Relaxed structures from a DFT study of an adlayer of SiF on Si-terminated NiSi2(111)

They can include metastable forms and reference structures, such as a clean host or a free molecule. Learned potentials proposed many of the starting structures, and made any amorphous part.

A slab (F14Ni36Si86), relaxed in rev-vdW-DF2 with the first 54 atoms held:
136
Lattice="11.5344 0 0 -5.7672 9.9891 0 0 0 27.5" pbc="T T F"
Si 0 2.22 6
Si 3.845 2.22 6
Si 7.69 2.22 6
Si -1.922 5.55 6
Si 1.922 5.55 6
Si 5.767 5.55 6
Si -3.845 8.879 6
Si 0 8.879 6
Si 3.845 8.879 6
Ni 1.922 1.11 6.785
Ni 5.767 1.11 6.785
Ni 9.612 1.11 6.785
Ni 0 4.44 6.785
Ni 3.845 4.44 6.785
Ni 7.69 4.44 6.785
Ni -1.922 7.769 6.785
Ni 1.922 7.769 6.785
Ni 5.767 7.769 6.785
Si 0 0 7.57
Si 3.845 0 7.57
Si 7.69 0 7.57
Si -1.922 3.33 7.57
Si 1.922 3.33 7.57
Si 5.767 3.33 7.57
Si -3.845 6.659 7.57
Si 0 6.659 7.57
Si 3.845 6.659 7.57
Si 1.922 1.11 9.139
Si 5.767 1.11 9.139
Si 9.612 1.11 9.139
Si 0 4.44 9.139
Si 3.845 4.44 9.139
Si 7.69 4.44 9.139
Si -1.922 7.769 9.139
Si 1.922 7.769 9.139
Si 5.767 7.769 9.139
Ni 0 0 9.924
Ni 3.845 0 9.924
Ni 7.69 0 9.924
Ni -1.922 3.33 9.924
Ni 1.922 3.33 9.924
Ni 5.767 3.33 9.924
Ni -3.845 6.659 9.924
Ni 0 6.659 9.924
Ni 3.845 6.659 9.924
Si 0 2.22 10.709
Si 3.845 2.22 10.709
Si 7.69 2.22 10.709
Si -1.922 5.55 10.709
Si 1.922 5.55 10.709
Si 5.767 5.55 10.709
Si -3.845 8.879 10.709
Si 0 8.879 10.709
Si 3.845 8.879 10.709
Si 0.022 0.002 12.281
Si -1.905 3.321 12.285
Si 1.943 3.309 12.273
Si 5.778 3.322 12.274
Si 0.021 6.636 12.271
Si -3.841 6.667 12.284
Si 3.855 6.658 12.269
Si -1.89 9.969 12.261
Si 1.953 9.966 12.268
Ni 7.71 2.201 13.03
Ni 0.016 2.225 13.087
Ni 3.865 2.186 13.082
Ni 1.939 5.537 13.074
Ni -1.915 5.551 13.063
Ni 5.766 5.561 13.061
Ni 0.046 8.837 13.064
Ni -3.818 8.893 13.07
Ni 3.877 8.87 13.065
Si 5.818 1.088 13.836
Si 7.678 4.423 13.783
Si 9.609 1.087 13.854
Si -0.004 4.449 13.857
Si 3.874 4.424 13.861
Si -1.913 7.762 13.858
Si 1.999 7.764 13.885
Si 5.774 7.769 13.894
Si 1.897 1.103 13.954
Si 3.839 2.14 15.392
Si -0.055 2.235 15.425
Si 7.679 2.193 15.389
Si -1.989 5.537 15.412
Si 1.946 5.509 15.392
Si 5.762 5.519 15.437
Si 0.042 8.832 15.357
Si -3.88 8.886 15.402
Si 3.947 8.897 15.498
Ni 7.648 4.405 16.06
Ni 5.809 1.05 16.209
Ni 9.538 1.145 16.162
Ni 3.859 4.354 16.245
Ni -0.071 4.474 16.235
Ni 2.015 7.741 16.239
Ni 5.822 7.708 16.235
Ni -1.946 7.756 16.261
Ni 1.693 1.064 16.617
Si 3.741 0.049 16.793
Si -0.031 6.708 16.817
Si 1.862 3.32 16.935
Si 5.878 3.25 17.021
Si 9.508 3.39 16.978
Si 7.726 6.551 16.997
Si 3.974 6.565 17.122
Si 1.983 9.927 17.067
Si -0.393 0.944 17.651
Si -4.854 9.016 17.93
Si 5.589 0.07 18.305
Si 1.849 6.852 18.329
Si 3.843 3.478 18.356
Si 0.754 4.809 18.389
Si -1.408 8.076 18.583
Si 2.608 1.53 18.863
F -0.232 2.056 18.874
Si 8.862 2.78 19.198
Si 6.728 3.699 19.237
Si 7.032 6.005 19.196
Si 8.589 0.44 19.258
Si 4.867 6.938 19.387
Si 4.857 9.27 19.524
F 5.563 1.002 19.632
F 3.735 4.439 19.65
Si -3.142 9.294 19.585
F -1.026 6.929 19.679
F 1.799 7.663 19.719
F 0.126 4.509 19.816
F 1.917 2.258 20.15
F -3.618 6.394 20.495
F 9.504 3.281 20.586
F 5.995 3.352 20.64
F 7.842 0.132 20.664
F 4.241 6.575 20.834
F 5.382 9.792 20.955
F -3.457 9.04 21.135

A slab (F14Ni36Si86), relaxed in rev-vdW-DF2 with the first 54 atoms held:
136
Lattice="11.5344 0 0 -5.7672 9.9891 0 0 0 27.5" pbc="T T F"
Si 0 2.22 6
Si 3.845 2.22 6
Si 7.69 2.22 6
Si -1.922 5.55 6
Si 1.922 5.55 6
Si 5.767 5.55 6
Si -3.845 8.879 6
Si 0 8.879 6
Si 3.845 8.879 6
Ni 1.922 1.11 6.785
Ni 5.767 1.11 6.785
Ni 9.612 1.11 6.785
Ni 0 4.44 6.785
Ni 3.845 4.44 6.785
Ni 7.69 4.44 6.785
Ni -1.922 7.769 6.785
Ni 1.922 7.769 6.785
Ni 5.767 7.769 6.785
Si 0 0 7.57
Si 3.845 0 7.57
Si 7.69 0 7.57
Si -1.922 3.33 7.57
Si 1.922 3.33 7.57
Si 5.767 3.33 7.57
Si -3.845 6.659 7.57
Si 0 6.659 7.57
Si 3.845 6.659 7.57
Si 1.922 1.11 9.139
Si 5.767 1.11 9.139
Si 9.612 1.11 9.139
Si 0 4.44 9.139
Si 3.845 4.44 9.139
Si 7.69 4.44 9.139
Si -1.922 7.769 9.139
Si 1.922 7.769 9.139
Si 5.767 7.769 9.139
Ni 0 0 9.924
Ni 3.845 0 9.924
Ni 7.69 0 9.924
Ni -1.922 3.33 9.924
Ni 1.922 3.33 9.924
Ni 5.767 3.33 9.924
Ni -3.845 6.659 9.924
Ni 0 6.659 9.924
Ni 3.845 6.659 9.924
Si 0 2.22 10.709
Si 3.845 2.22 10.709
Si 7.69 2.22 10.709
Si -1.922 5.55 10.709
Si 1.922 5.55 10.709
Si 5.767 5.55 10.709
Si -3.845 8.879 10.709
Si 0 8.879 10.709
Si 3.845 8.879 10.709
Si 1.938 3.333 12.275
Si 5.796 3.31 12.275
Si 9.62 3.292 12.27
Si -3.804 6.622 12.253
Si 3.891 6.631 12.28
Si 0.029 6.653 12.279
Si -1.911 9.973 12.277
Si 1.948 9.969 12.276
Si 5.778 9.959 12.271
Ni 0.02 2.201 13.034
Ni 3.85 2.211 13.048
Ni 7.694 2.188 13.1
Ni -1.89 5.506 13.055
Ni 5.851 5.52 13.096
Ni 1.949 5.563 13.092
Ni -3.837 8.827 13.058
Ni 3.863 8.843 13.057
Ni 0.023 8.883 13.08
Si 1.926 1.075 13.804
Si 9.645 1.08 13.844
Si 0.042 4.405 13.829
Si 3.882 4.44 13.815
Si -1.894 7.726 13.789
Si 5.757 1.113 13.887
Si 7.763 4.386 13.934
Si 5.765 7.738 13.887
Si 1.943 7.773 13.91
Si 0.018 2.196 15.391
Si 3.781 2.249 15.388
Si -1.827 5.46 15.392
Si 5.892 5.521 15.445
Si -3.854 8.825 15.383
Si 3.864 8.829 15.427
Si -0.01 8.924 15.422
Si 7.694 2.16 15.47
Si 1.997 5.568 15.464
Ni 1.891 1.038 16.115
Ni 9.629 1.033 16.142
Ni 3.944 4.469 16.111
Ni -1.869 7.669 16.091
Ni 0.094 4.385 16.152
Ni 5.633 1.126 16.27
Ni 5.775 7.724 16.326
Ni 1.911 7.845 16.301
Ni 7.893 4.284 16.41
Si -3.769 6.579 16.818
Si 5.753 9.98 16.924
Si 7.603 0.153 17.025
Si 2.052 3.263 16.964
Si 5.785 3.335 16.955
Si 0.061 6.645 16.984
Si -2.062 9.895 16.953
Si -1.685 3.17 17.131
Si 3.868 6.594 17.085
Si 4.89 1.55 18.433
Si -1.67 8.016 18.413
Si 0.015 4.745 18.456
Si 2.539 8.095 18.489
Si 6.39 8.114 18.567
Si 7.754 4.804 18.73
Si 10.421 1.888 19.124
Si 8.67 0.299 19.206
Si 0.89 0.538 19.218
Si 5.546 4.219 19.23
Si 3.64 5.496 19.275
F -0.495 8.577 19.379
F 5.873 1.08 19.612
Si 2.793 1.882 19.574
F -1.122 5.193 19.557
Si -3.353 6.954 19.611
F 5.165 7.886 19.625
F 8.267 3.551 19.671
Si 1.852 4.037 19.7
F 1.681 7.379 19.662
F -1.029 2.571 20.592
F 8.084 0.317 20.7
F 5.636 3.526 20.689
F 3.753 6.181 20.741
F 0.598 0.074 20.765
F 3.288 1.414 21.045
F 1.459 4.34 21.24
F -3.21 7.124 21.203

A slab (F14Ni36Si86), relaxed in rev-vdW-DF2 with the first 54 atoms held:
136
Lattice="11.5344 0 0 -5.7672 9.9891 0 0 0 27.5" pbc="T T F"
Si 0 2.22 6
Si 3.845 2.22 6
Si 7.69 2.22 6
Si -1.922 5.55 6
Si 1.922 5.55 6
Si 5.767 5.55 6
Si -3.845 8.879 6
Si 0 8.879 6
Si 3.845 8.879 6
Ni 1.922 1.11 6.785
Ni 5.767 1.11 6.785
Ni 9.612 1.11 6.785
Ni 0 4.44 6.785
Ni 3.845 4.44 6.785
Ni 7.69 4.44 6.785
Ni -1.922 7.769 6.785
Ni 1.922 7.769 6.785
Ni 5.767 7.769 6.785
Si 0 0 7.57
Si 3.845 0 7.57
Si 7.69 0 7.57
Si -1.922 3.33 7.57
Si 1.922 3.33 7.57
Si 5.767 3.33 7.57
Si -3.845 6.659 7.57
Si 0 6.659 7.57
Si 3.845 6.659 7.57
Si 1.922 1.11 9.139
Si 5.767 1.11 9.139
Si 9.612 1.11 9.139
Si 0 4.44 9.139
Si 3.845 4.44 9.139
Si 7.69 4.44 9.139
Si -1.922 7.769 9.139
Si 1.922 7.769 9.139
Si 5.767 7.769 9.139
Ni 0 0 9.924
Ni 3.845 0 9.924
Ni 7.69 0 9.924
Ni -1.922 3.33 9.924
Ni 1.922 3.33 9.924
Ni 5.767 3.33 9.924
Ni -3.845 6.659 9.924
Ni 0 6.659 9.924
Ni 3.845 6.659 9.924
Si 0 2.22 10.709
Si 3.845 2.22 10.709
Si 7.69 2.22 10.709
Si -1.922 5.55 10.709
Si 1.922 5.55 10.709
Si 5.767 5.55 10.709
Si -3.845 8.879 10.709
Si 0 8.879 10.709
Si 3.845 8.879 10.709
Si 1.932 3.342 12.273
Si 5.793 3.314 12.278
Si 9.621 3.3 12.277
Si -3.8 6.624 12.265
Si 3.889 6.632 12.268
Si 0.026 6.666 12.281
Si 1.95 9.945 12.279
Si -5.74 9.957 12.268
Si -1.909 9.974 12.285
Ni 0.015 2.199 13.025
Ni 3.841 2.224 13.04
Ni 7.693 2.164 13.056
Ni -1.882 5.523 13.06
Ni 5.831 5.529 13.09
Ni 1.946 5.574 13.085
Ni -3.825 8.823 13.077
Ni 3.894 8.833 13.054
Ni 0.013 8.882 13.119
Si 1.922 1.08 13.793
Si 9.644 1.07 13.822
Si 0.046 4.406 13.81
Si 7.745 4.385 13.841
Si 3.877 4.451 13.818
Si 5.746 1.127 13.877
Si -1.897 7.724 13.875
Si 5.794 7.721 13.93
Si 1.964 7.784 13.901
Si 7.703 2.135 15.414
Si 0.004 2.217 15.377
Si 3.77 2.294 15.376
Si -1.836 5.488 15.407
Si 1.989 5.595 15.446
Si -3.832 8.806 15.421
Si 3.93 8.811 15.42
Si 5.904 5.508 15.47
Si -0.005 8.936 15.461
Ni 9.641 1.016 16.114
Ni 1.881 1.054 16.092
Ni 7.853 4.277 16.143
Ni 0.081 4.387 16.13
Ni 3.913 4.493 16.118
Ni 5.625 1.175 16.256
Ni -1.857 7.666 16.253
Ni 1.972 7.899 16.282
Ni 5.86 7.693 16.401
Si -0.013 0.022 16.906
Si 0.147 6.661 16.876
Si -2.053 9.957 16.902
Si 7.594 0.195 16.998
Si -1.772 3.215 17.023
Si 2.025 3.271 16.958
Si 5.82 3.379 16.99
Si -3.725 6.45 16.997
Si 3.896 6.608 17.115
Si 4.791 1.532 18.415
Si 0.058 4.895 18.401
Si -1.821 8.209 18.477
Si 2.597 8.189 18.477
Si 6.261 8.309 18.603
Si 10.303 2.062 19.051
Si 8.616 0.42 19.164
Si 0.762 0.75 19.236
Si 5.562 4.282 19.193
Si 7.582 5.442 19.168
Si 3.643 5.524 19.316
F -0.437 8.412 19.282
F -1.144 5.466 19.368
F 5.72 0.962 19.593
Si 2.72 2.005 19.565
F 8.352 4.123 19.717
F 1.802 7.471 19.692
F 5.053 8.085 19.686
Si 1.798 4.159 19.756
Si -3.478 7.56 19.96
F -1.15 2.795 20.499
F 5.717 3.429 20.565
F 8.022 0.451 20.658
F 0.436 0.327 20.789
F 3.84 6.201 20.781
F 3.216 1.518 21.035
F 1.378 4.491 21.282
F -3.389 8.118 21.455
